Relaxed crystal structures

TiBeSi (P4/nmm), relaxed in r2SCAN:
{"group": "P4/nmm", "origin": 2, "cell": {"a": 3.498, "c": 6.168}, "sites": [["Ti", "2c", 0.25, 0.25, 0.3426], ["Be", "2a", 0.75, 0.25, 0], ["Si", "2c", 0.25, 0.25, 0.7579]]}

TiBeSi (I41md), relaxed in r2SCAN:
{"group": "I4_1md", "cell": {"a": 3.489, "c": 12.683}, "sites": [["Ti", "4a", 0, 0, 0], ["Be", "4a", 0, 0, 0.5805], ["Si", "4a", 0, 0, 0.4174]]}
